Relaxed structures from a DFT study of these cases:
- the N-P pair (interstitial N and P on Cu's site) in Cu (Fm-3m); 108-site supercell
- interstitial N in Cu (Fm-3m); 108-site supercell
- P on Cu's site in Cu (Fm-3m); 108-site supercell

They can include metastable forms, forms that only their symmetry keeps from distorting, and reference structures, such as a clean host or a free molecule. Many lattices were held, and may come from another functional. Learned potentials proposed many of the starting structures, and made any amorphous part.

A supercell with interstitial N and P in place of Cu (107 Cu, 1 N and 1 P atoms), relaxed in r2SCAN:
109
Lattice="0 0 10.7158 10.7158 0 0 0 10.7158 0" pbc="T T T"
Cu 5.358 1.77 0.001
Cu 3.613 3.572 0.002
Cu 7.103 3.572 0.002
Cu 5.358 5.373 0.001
Cu 0 7.184 0.002
Cu 1.801 8.93 0.001
Cu 5.358 8.93 0.003
Cu 8.914 8.93 0.001
Cu 0 10.675 0.002
N 0 3.572 1.111
Cu 0 1.718 1.844
Cu 3.58 1.774 1.789
Cu 7.136 1.774 1.789
Cu 1.854 3.572 1.844
Cu 5.358 3.572 1.798
Cu 8.862 3.572 1.844
Cu 0 5.426 1.844
Cu 3.58 5.37 1.789
Cu 7.136 5.37 1.789
Cu 1.798 7.152 1.789
Cu 5.358 7.151 1.792
Cu 8.918 7.152 1.789
Cu 0 8.93 1.798
Cu 3.579 8.93 1.792
Cu 7.137 8.93 1.792
Cu 1.798 10.708 1.789
Cu 5.358 10.709 1.792
Cu 8.918 10.708 1.789
Cu 1.804 1.767 3.605
Cu 5.358 1.773 3.575
Cu 8.911 1.767 3.605
Cu 3.59 3.572 3.584
Cu 7.125 3.572 3.584
Cu 1.804 5.376 3.605
Cu 5.358 5.37 3.575
Cu 8.911 5.376 3.605
Cu 0 7.162 3.584
Cu 3.581 7.153 3.574
Cu 7.135 7.153 3.574
Cu 1.798 8.93 3.575
Cu 5.358 8.93 3.574
Cu 8.917 8.93 3.575
Cu 0 10.697 3.584
Cu 3.581 10.707 3.574
Cu 7.135 10.707 3.574
Cu 0 3.572 3.704
Cu 0 1.753 5.369
Cu 3.59 1.771 5.36
Cu 7.126 1.771 5.36
Cu 1.819 3.572 5.369
Cu 5.358 3.572 5.354
Cu 8.897 3.572 5.369
Cu 0 5.391 5.369
Cu 3.59 5.373 5.36
Cu 7.126 5.373 5.36
Cu 1.801 7.162 5.36
Cu 5.358 7.155 5.356
Cu 8.915 7.162 5.36
Cu 0 8.93 5.354
Cu 3.583 8.93 5.356
Cu 7.133 8.93 5.356
Cu 1.801 10.698 5.36
Cu 5.358 10.705 5.356
Cu 8.915 10.698 5.36
Cu 1.802 1.77 7.127
Cu 5.358 1.774 7.134
Cu 8.914 1.77 7.127
Cu 0 3.572 7.086
Cu 3.594 3.572 7.127
Cu 7.122 3.572 7.127
Cu 1.802 5.374 7.127
Cu 5.358 5.37 7.134
Cu 8.914 5.374 7.127
Cu 0 7.166 7.127
Cu 3.583 7.155 7.138
Cu 7.133 7.155 7.138
Cu 1.798 8.93 7.134
Cu 5.358 8.93 7.135
Cu 8.918 8.93 7.134
Cu 0 10.694 7.127
Cu 3.583 10.705 7.138
Cu 7.133 10.705 7.138
Cu 0 1.707 8.89
Cu 3.595 1.767 8.916
Cu 7.121 1.767 8.916
Cu 1.865 3.572 8.89
Cu 5.358 3.572 8.912
Cu 8.851 3.572 8.89
Cu 0 5.437 8.89
Cu 3.595 5.377 8.916
Cu 7.121 5.377 8.916
Cu 1.805 7.167 8.916
Cu 5.358 7.156 8.924
Cu 8.911 7.167 8.916
Cu 0 8.93 8.912
Cu 3.584 8.93 8.924
Cu 7.132 8.93 8.924
Cu 1.805 10.693 8.916
Cu 5.358 10.704 8.924
Cu 8.911 10.693 8.916
P 0 3.572 10.154
Cu 1.819 1.753 10.688
Cu 8.897 1.753 10.688
Cu 1.819 5.391 10.688
Cu 8.897 5.391 10.688
Cu 3.585 7.157 10.714
Cu 7.13 7.157 10.714
Cu 3.585 10.702 10.714
Cu 7.13 10.702 10.714

A supercell with interstitial N and P in place of Cu (107 Cu, 1 N and 1 P atoms), relaxed in r2SCAN:
109
Lattice="0 0 10.7158 10.7158 0 0 0 10.7158 0" pbc="T T T"
Cu 0.001 1.643 1.785
Cu 3.597 1.766 1.788
Cu 7.115 1.762 1.788
Cu 1.904 3.554 1.803
Cu 5.355 3.572 1.786
Cu 8.787 3.573 1.785
N 10.696 3.552 1.806
Cu 3.585 5.373 1.785
Cu 7.113 5.379 1.8
Cu 10.698 5.476 1.803
Cu 1.801 7.157 1.785
Cu 5.355 7.155 1.788
Cu 8.91 7.169 1.788
Cu 0 8.927 1.786
Cu 3.583 8.927 1.788
Cu 7.134 8.931 1.789
Cu 1.807 10.685 1.8
Cu 5.359 10.705 1.789
Cu 8.906 10.687 1.788
Cu 1.813 1.753 3.605
Cu 5.361 1.774 3.584
Cu 8.907 1.763 3.595
Cu 3.597 3.57 3.592
Cu 7.115 3.57 3.596
Cu 1.808 5.38 3.626
Cu 5.352 5.371 3.584
Cu 8.897 5.385 3.605
Cu 3.583 7.155 3.578
Cu 7.134 7.158 3.58
Cu 10.714 7.169 3.592
Cu 1.799 8.924 3.584
Cu 5.363 8.935 3.58
Cu 8.918 8.933 3.584
Cu 3.586 10.706 3.58
Cu 7.138 10.71 3.578
Cu 10.714 10.687 3.596
Cu 0.001 3.573 3.715
Cu 3.586 1.778 5.367
Cu 7.138 1.78 5.364
Cu 10.714 1.762 5.387
Cu 1.807 3.558 5.389
Cu 5.359 3.569 5.368
Cu 8.906 3.57 5.387
Cu 3.592 5.367 5.371
Cu 7.134 5.365 5.368
Cu 10.702 5.379 5.389
Cu 1.795 7.163 5.371
Cu 5.365 7.156 5.36
Cu 8.922 7.158 5.367
Cu 3.584 8.937 5.36
Cu 7.142 8.937 5.36
Cu 10.713 8.931 5.368
Cu 1.793 10.706 5.368
Cu 5.365 10.714 5.36
Cu 8.924 10.71 5.364
Cu 1.799 1.774 7.15
Cu 5.363 1.778 7.139
Cu 8.918 1.774 7.141
Cu 0 3.572 7.147
Cu 3.583 3.57 7.147
Cu 7.134 3.569 7.143
Cu 1.798 5.37 7.117
Cu 5.365 5.366 7.137
Cu 8.918 5.371 7.15
Cu 3.591 7.163 7.132
Cu 7.142 7.156 7.137
Cu 10.714 7.155 7.147
Cu 1.794 8.937 7.137
Cu 5.369 8.941 7.133
Cu 8.921 8.935 7.139
Cu 3.584 10.714 7.137
Cu 7.142 10.714 7.137
Cu 10.713 10.705 7.143
Cu 3.583 1.78 8.919
Cu 7.134 1.778 8.915
Cu 10.714 1.766 8.904
Cu 1.801 3.573 8.917
Cu 5.355 3.57 8.919
Cu 8.91 3.57 8.904
Cu 0.001 5.373 8.917
Cu 3.603 5.374 8.898
Cu 7.131 5.367 8.91
Cu 1.802 7.175 8.898
Cu 5.37 7.163 8.91
Cu 8.924 7.155 8.919
Cu 3.591 8.941 8.91
Cu 7.142 8.937 8.917
Cu 10.714 8.927 8.919
Cu 1.795 10.702 8.91
Cu 5.365 10.714 8.917
Cu 8.922 10.706 8.915
Cu 10.698 3.554 10.598
P 1.91 5.481 10.592
Cu 1.808 1.732 10.694
Cu 5.352 1.774 10.702
Cu 8.897 1.753 10.689
Cu 3.585 3.573 10.701
Cu 7.113 3.558 10.694
Cu 5.385 5.37 10.704
Cu 8.876 5.38 10.694
Cu 0.001 7.157 10.701
Cu 3.603 7.175 10.7
Cu 7.131 7.163 10.707
Cu 5.365 8.937 10.707
Cu 8.918 8.924 10.702
Cu 1.798 8.957 10.704
Cu 3.592 10.702 10.707
Cu 7.134 10.706 10.708
Cu 10.702 10.685 10.694

A supercell with interstitial N and P in place of Cu (107 Cu, 1 N and 1 P atoms), relaxed in r2SCAN:
109
Lattice="0 0 10.7158 10.7158 0 0 0 10.7158 0" pbc="T T T"
Cu 0 5.513 1.732
Cu 0 1.665 1.794
Cu 3.599 1.766 1.789
Cu 7.117 1.766 1.789
N 0 3.583 1.781
Cu 1.913 3.576 1.786
Cu 5.358 3.567 1.79
Cu 8.802 3.576 1.786
Cu 3.601 5.378 1.791
Cu 7.115 5.378 1.791
Cu 1.822 7.176 1.799
Cu 5.358 7.159 1.802
Cu 8.894 7.176 1.799
Cu 0 8.943 1.796
Cu 3.582 8.937 1.79
Cu 7.133 8.937 1.79
Cu 1.805 10.696 1.79
Cu 5.358 10.709 1.789
Cu 8.911 10.696 1.79
Cu 1.816 1.762 3.601
Cu 5.358 1.777 3.588
Cu 8.9 1.762 3.601
Cu 3.596 3.57 3.594
Cu 7.12 3.57 3.594
Cu 1.808 5.383 3.591
Cu 5.358 5.365 3.59
Cu 8.908 5.383 3.591
Cu 0 7.167 3.609
Cu 3.585 7.154 3.584
Cu 7.13 7.154 3.584
Cu 1.802 8.939 3.587
Cu 5.358 8.937 3.583
Cu 8.914 8.939 3.587
Cu 0 10.698 3.595
Cu 3.586 10.713 3.584
Cu 7.13 10.713 3.584
Cu 0 3.561 3.695
Cu 0 1.764 5.392
Cu 3.586 1.781 5.37
Cu 7.13 1.781 5.37
Cu 1.806 3.569 5.382
Cu 5.358 3.569 5.367
Cu 8.91 3.569 5.382
Cu 0 5.368 5.38
Cu 3.581 5.361 5.366
Cu 7.134 5.361 5.366
Cu 1.804 7.154 5.363
Cu 5.358 7.152 5.365
Cu 8.912 7.154 5.363
Cu 0 8.941 5.365
Cu 3.582 8.934 5.366
Cu 7.134 8.934 5.366
Cu 1.797 10.711 5.371
Cu 5.358 10.712 5.367
Cu 8.918 10.711 5.371
Cu 1.804 1.773 7.143
Cu 5.358 1.775 7.143
Cu 8.912 1.773 7.143
Cu 0 3.575 7.145
Cu 3.585 3.567 7.141
Cu 7.131 3.567 7.141
Cu 1.8 5.368 7.143
Cu 5.358 5.36 7.138
Cu 8.916 5.368 7.143
Cu 0 7.154 7.113
Cu 3.579 7.151 7.141
Cu 7.136 7.151 7.141
Cu 1.794 8.929 7.142
Cu 5.358 8.932 7.143
Cu 8.922 8.929 7.142
Cu 0 10.698 7.147
Cu 3.583 10.709 7.144
Cu 7.133 10.709 7.144
Cu 0 1.766 8.887
Cu 3.586 1.775 8.919
Cu 7.13 1.775 8.919
Cu 1.812 3.574 8.902
Cu 5.358 3.564 8.917
Cu 8.904 3.574 8.902
Cu 0 5.377 8.905
Cu 3.589 5.363 8.914
Cu 7.127 5.363 8.914
Cu 1.799 7.149 8.917
Cu 8.916 7.149 8.917
Cu 5.358 7.153 8.911
Cu 0 8.923 8.915
Cu 3.576 8.928 8.923
Cu 7.14 8.928 8.923
Cu 1.795 10.701 8.918
Cu 5.358 10.706 8.923
Cu 8.921 10.701 8.918
Cu 0 3.537 10.583
Cu 0 0.013 10.692
Cu 1.825 1.76 10.687
Cu 5.358 1.764 10.705
Cu 8.891 1.76 10.687
Cu 3.602 3.568 10.695
Cu 7.113 3.568 10.695
Cu 1.831 5.378 10.686
Cu 5.358 5.361 10.706
Cu 8.885 5.378 10.686
P 0 7.173 10.693
Cu 3.612 7.157 10.711
Cu 7.104 7.157 10.711
Cu 1.788 8.925 10.708
Cu 5.358 8.942 10.711
Cu 8.927 8.925 10.708
Cu 3.574 10.699 10.709
Cu 7.141 10.699 10.709
